Relaxed crystal structures

LaTaCuSi (Cmcm), relaxed in r2SCAN:
{"group": "Cmcm", "cell": {"a": 4.016, "b": 19.777, "c": 4.107}, "sites": [["La", "4c", 0, 0.0978, 0.25], ["Ta", "4c", 0, 0.7489, 0.25], ["Cu", "4c", 0, 0.4638, 0.25], ["Si", "4c", 0, 0.3376, 0.25]]}

LaTaCuSi (Pmma), relaxed in r2SCAN:
{"group": "Pmma", "cell": {"a": 4.088, "b": 4.085, "c": 19.539}, "sites": [["Cu", "2f", 0.25, 0.5, 0.0366], ["La", "2e", 0.75, 0, 0.0977], ["Si", "2f", 0.25, 0.5, 0.1625], ["Cu", "2f", 0.75, 0.5, 0.2244], ["La", "2e", 0.25, 0, 0.2869], ["Si", "2f", 0.75, 0.5, 0.3504], ["Ta", "2e", 0.75, 0, 0.4419], ["Ta", "2f", 0.25, 0.5, 0.4414]]}

LaTaCuSi (C2/m), relaxed in r2SCAN:
{"group": "C2/m", "cell": {"a": 6.04, "b": 54.241, "c": 6.039, "beta": 90.13}, "sites": [["Ta", "4i", 0.1639, 0, 0.6637], ["Ta", "4i", 0.6636, 0, 0.8365], ["Si", "4g", 0, 0.0234, 0], ["Si", "4h", 0.5, 0.0234, 0.5], ["Ta", "8j", 0.3282, 0.0464, 0.8283], ["Ta", "8j", 0.8296, 0.0463, 0.6703], ["Si", "4g", 0, 0.0752, 0], ["Si", "4h", 0.5, 0.0752, 0.5], ["La", "4h", 0, 0.0988, 0.5], ["La", "4g", 0.5, 0.0987, 0], ["Cu", "4g", 0, 0.1212, 0], ["Cu", "4h", 0.5, 0.1212, 0.5], ["Si", "8j", 0.2481, 0.1423, 0.2518], ["La", "8j", 0.2506, 0.1638, 0.7507], ["Cu", "8j", 0.2505, 0.186, 0.2497], ["Cu", "4g", 0, 0.211, 0], ["Cu", "4h", 0.5, 0.2111, 0.5], ["La", "4h", 0, 0.2262, 0.5], ["La", "4g", 0.5, 0.2264, 0]]}

LaTaCuSi (P4/nmm), relaxed in r2SCAN:
{"group": "P4/nmm", "origin": 2, "cell": {"a": 3.923, "c": 11.251}, "sites": [["Cu", "2a", 0.75, 0.25, 0], ["Ta", "2b", 0.75, 0.25, 0.5], ["La", "2c", 0.25, 0.25, 0.2214], ["Si", "2c", 0.25, 0.25, 0.6594]]}

LaTaCuSi (I41/amd), relaxed in r2SCAN:
{"group": "I4_1/amd", "origin": 1, "cell": {"a": 4.061, "c": 39.586}, "sites": [["Ta", "4a", 0, 0, 0], ["Ta", "4b", 0, 0, 0.5], ["Si", "8e", 0, 0, 0.2062], ["Cu", "8e", 0, 0, 0.1432], ["La", "8e", 0, 0, 0.3261]]}

LaTaCuSi (C2/m), relaxed in r2SCAN:
{"group": "C2/m", "cell": {"a": 10.98, "b": 3.836, "c": 7.493, "beta": 93.83}, "sites": [["La", "4i", 0.4598, 0, 0.2846], ["Si", "4i", 0.7398, 0, 0.2558], ["Ta", "4i", 0.1505, 0, 0.0459], ["Cu", "4i", 0.1858, 0, 0.4284]]}

LaTaCuSi (Pmma), relaxed in r2SCAN:
{"group": "Pmma", "cell": {"a": 4.075, "b": 4.223, "c": 95.505}, "sites": [["Cu", "2f", 0.25, 0.5, 0.0074], ["La", "2e", 0.75, 0, 0.0199], ["Si", "2f", 0.25, 0.5, 0.0329], ["Cu", "2f", 0.75, 0.5, 0.0456], ["La", "2e", 0.25, 0, 0.058], ["Si", "2f", 0.75, 0.5, 0.071], ["Cu", "2f", 0.25, 0.5, 0.0838], ["La", "2e", 0.75, 0, 0.0962], ["Si", "2f", 0.25, 0.5, 0.1091], ["Cu", "2f", 0.75, 0.5, 0.1221], ["La", "2e", 0.25, 0, 0.1345], ["Si", "2f", 0.75, 0.5, 0.1474], ["Cu", "2f", 0.25, 0.5, 0.1604], ["La", "2e", 0.75, 0, 0.1728], ["Si", "2f", 0.25, 0.5, 0.1857], ["Cu", "2f", 0.75, 0.5, 0.1986], ["La", "2e", 0.25, 0, 0.2111], ["Si", "2f", 0.75, 0.5, 0.224], ["Cu", "2f", 0.25, 0.5, 0.2369], ["La", "2e", 0.75, 0, 0.2494], ["Si", "2f", 0.25, 0.5, 0.2623], ["Cu", "2f", 0.75, 0.5, 0.2752], ["La", "2e", 0.25, 0, 0.2877], ["Si", "2f", 0.75, 0.5, 0.3005], ["Cu", "2f", 0.25, 0.5, 0.3135], ["La", "2e", 0.75, 0, 0.3259], ["Si", "2f", 0.25, 0.5, 0.3388], ["Cu", "2f", 0.75, 0.5, 0.3516], ["La", "2e", 0.25, 0, 0.3643], ["Si", "2f", 0.75, 0.5, 0.3772], ["Ta", "2e", 0.75, 0, 0.3955], ["Ta", "2f", 0.25, 0.5, 0.3958], ["Ta", "2e", 0.25, 0, 0.4189], ["Ta", "2f", 0.75, 0.5, 0.4191], ["Ta", "2e", 0.75, 0, 0.4423], ["Ta", "2f", 0.25, 0.5, 0.4424], ["Ta", "2e", 0.25, 0, 0.4653], ["Ta", "2f", 0.75, 0.5, 0.4654], ["Ta", "2e", 0.75, 0, 0.4885], ["Ta", "2f", 0.25, 0.5, 0.4885]]}

LaTaCuSi (Amm2), relaxed in r2SCAN:
{"group": "Amm2", "cell": {"a": 4.055, "b": 4.151, "c": 19.29}, "sites": [["La", "2a", 0, 0, 0.09], ["Ta", "2a", 0, 0, 0.7467], ["Cu", "2a", 0, 0, 0.4628], ["Si", "2a", 0, 0, 0.3344], ["La", "2b", 0.5, 0, 0.8976], ["Ta", "2b", 0.5, 0, 0.2449], ["Si", "2b", 0.5, 0, 0.5259], ["Cu", "2b", 0.5, 0, 0.6522]]}

LaTaCuSi (Pmmm), relaxed in r2SCAN:
{"group": "Pmmm", "cell": {"a": 4.13, "b": 4.013, "c": 19.659}, "sites": [["La", "1a", 0, 0, 0], ["Si", "2t", 0.5, 0.5, 0.065], ["Ta", "2r", 0, 0.5, 0.1506], ["Ta", "2s", 0.5, 0, 0.1525], ["Si", "2q", 0, 0, 0.2394], ["La", "2t", 0.5, 0.5, 0.305], ["Cu", "2q", 0, 0, 0.3659], ["Cu", "2s", 0.5, 0, 0.4368], ["La", "1g", 0, 0.5, 0.5]]}

LaTaCuSi (P4/nmm), relaxed in r2SCAN:
{"group": "P4/nmm", "origin": 2, "cell": {"a": 4.077, "c": 19.503}, "sites": [["Cu", "2a", 0.75, 0.25, 0], ["Cu", "2c", 0.25, 0.25, 0.0704], ["La", "2c", 0.25, 0.25, 0.8717], ["Si", "2c", 0.25, 0.25, 0.1955], ["Ta", "4f", 0.75, 0.25, 0.2831], ["Si", "2c", 0.25, 0.25, 0.6261], ["La", "2c", 0.25, 0.25, 0.4343]]}

LaTaCuSi (Cmmm), relaxed in r2SCAN:
{"group": "Cmmm", "cell": {"a": 4.093, "b": 19.881, "c": 4.008}, "sites": [["Ta", "2b", 0.5, 0, 0], ["Ta", "2d", 0, 0, 0.5], ["Si", "4i", 0, 0.0899, 0], ["La", "4j", 0.5, 0.1525, 0.5], ["Cu", "4i", 0, 0.2147, 0]]}

LaTiCuSi (Cmmm), no spin, relaxed in r2SCAN:
{"group": "Cmmm", "cell": {"a": 4.121, "b": 19.483, "c": 4.062}, "sites": [["Ti", "2b", 0.5, 0, 0], ["Ti", "2d", 0, 0, 0.5], ["Si", "4i", 0, 0.088, 0], ["La", "4j", 0.5, 0.1521, 0.5], ["Cu", "4i", 0, 0.2149, 0]]}

LaTiCuSi (Cmcm), no spin, relaxed in r2SCAN:
{"group": "Cmcm", "cell": {"a": 4.093, "b": 19.274, "c": 4.133}, "sites": [["La", "4c", 0, 0.0987, 0.25], ["Ti", "4c", 0, 0.7498, 0.25], ["Cu", "4c", 0, 0.4641, 0.25], ["Si", "4c", 0, 0.3353, 0.25]]}

LaTaCuSi (P-1), relaxed in r2SCAN:
{"group": "P-1", "cell": {"a": 5.835, "b": 5.828, "c": 48.189, "alpha": 91.7, "beta": 88.29, "gamma": 88.93}, "sites": [["Cu", "2i", 0.3712, 0.1286, 0.0148], ["Cu", "2i", 0.8712, 0.6286, 0.0147], ["La", "2i", 0.3651, 0.6347, 0.0396], ["La", "2i", 0.865, 0.1347, 0.0396], ["Si", "2i", 0.3586, 0.1412, 0.0657], ["Si", "2i", 0.8586, 0.6412, 0.0657], ["Cu", "2i", 0.6023, 0.8974, 0.0907], ["Cu", "2i", 0.1023, 0.3974, 0.0907], ["La", "2i", 0.0961, 0.9036, 0.1155], ["La", "2i", 0.5961, 0.4035, 0.1155], ["Si", "2i", 0.5896, 0.91, 0.1413], ["Si", "2i", 0.0897, 0.41, 0.1413], ["Cu", "2i", 0.3332, 0.1664, 0.1669], ["Cu", "2i", 0.8333, 0.6664, 0.1669], ["La", "2i", 0.3271, 0.6725, 0.1916], ["La", "2i", 0.827, 0.1726, 0.1916], ["Si", "2i", 0.3206, 0.1788, 0.2172], ["Si", "2i", 0.8207, 0.679, 0.2172], ["Cu", "2i", 0.5642, 0.9354, 0.243], ["Cu", "2i", 0.0642, 0.4354, 0.243], ["La", "2i", 0.0581, 0.9415, 0.2677], ["La", "2i", 0.5581, 0.4415, 0.2677], ["Si", "2i", 0.5516, 0.9479, 0.2934], ["Si", "2i", 0.0516, 0.4479, 0.2935], ["Cu", "2i", 0.2968, 0.2051, 0.319], ["Cu", "2i", 0.7937, 0.7035, 0.319], ["La", "2i", 0.2866, 0.7112, 0.3442], ["La", "2i", 0.7913, 0.21, 0.3442], ["Si", "2i", 0.2864, 0.2179, 0.3698], ["Si", "2i", 0.7787, 0.7161, 0.3698], ["Ta", "2i", 0.0231, 0.9763, 0.4066], ["Ta", "2i", 0.523, 0.9762, 0.4068], ["Ta", "2i", 0.0236, 0.4763, 0.4068], ["Ta", "2i", 0.5236, 0.4761, 0.4067], ["Ta", "2i", 0.3194, 0.239, 0.4535], ["Ta", "2i", 0.8186, 0.2365, 0.4534], ["Ta", "2i", 0.2042, 0.74, 0.4534], ["Ta", "2i", 0.7033, 0.7376, 0.4535], ["Ta", "1b", 0, 0, 0.5], ["Ta", "1f", 0.5, 0, 0.5], ["Ta", "1g", 0, 0.5, 0.5], ["Ta", "1h", 0.5, 0.5, 0.5]]}

LaTiCuSi (Pmmm), no spin, relaxed in r2SCAN:
{"group": "Pmmm", "cell": {"a": 4.181, "b": 4.087, "c": 19.055}, "sites": [["La", "1a", 0, 0, 0], ["Si", "2t", 0.5, 0.5, 0.0676], ["Ti", "2r", 0, 0.5, 0.1522], ["Ti", "2s", 0.5, 0, 0.1542], ["Si", "2q", 0, 0, 0.2379], ["La", "2t", 0.5, 0.5, 0.3037], ["Cu", "2q", 0, 0, 0.3673], ["Cu", "2s", 0.5, 0, 0.4358], ["La", "1g", 0, 0.5, 0.5]]}
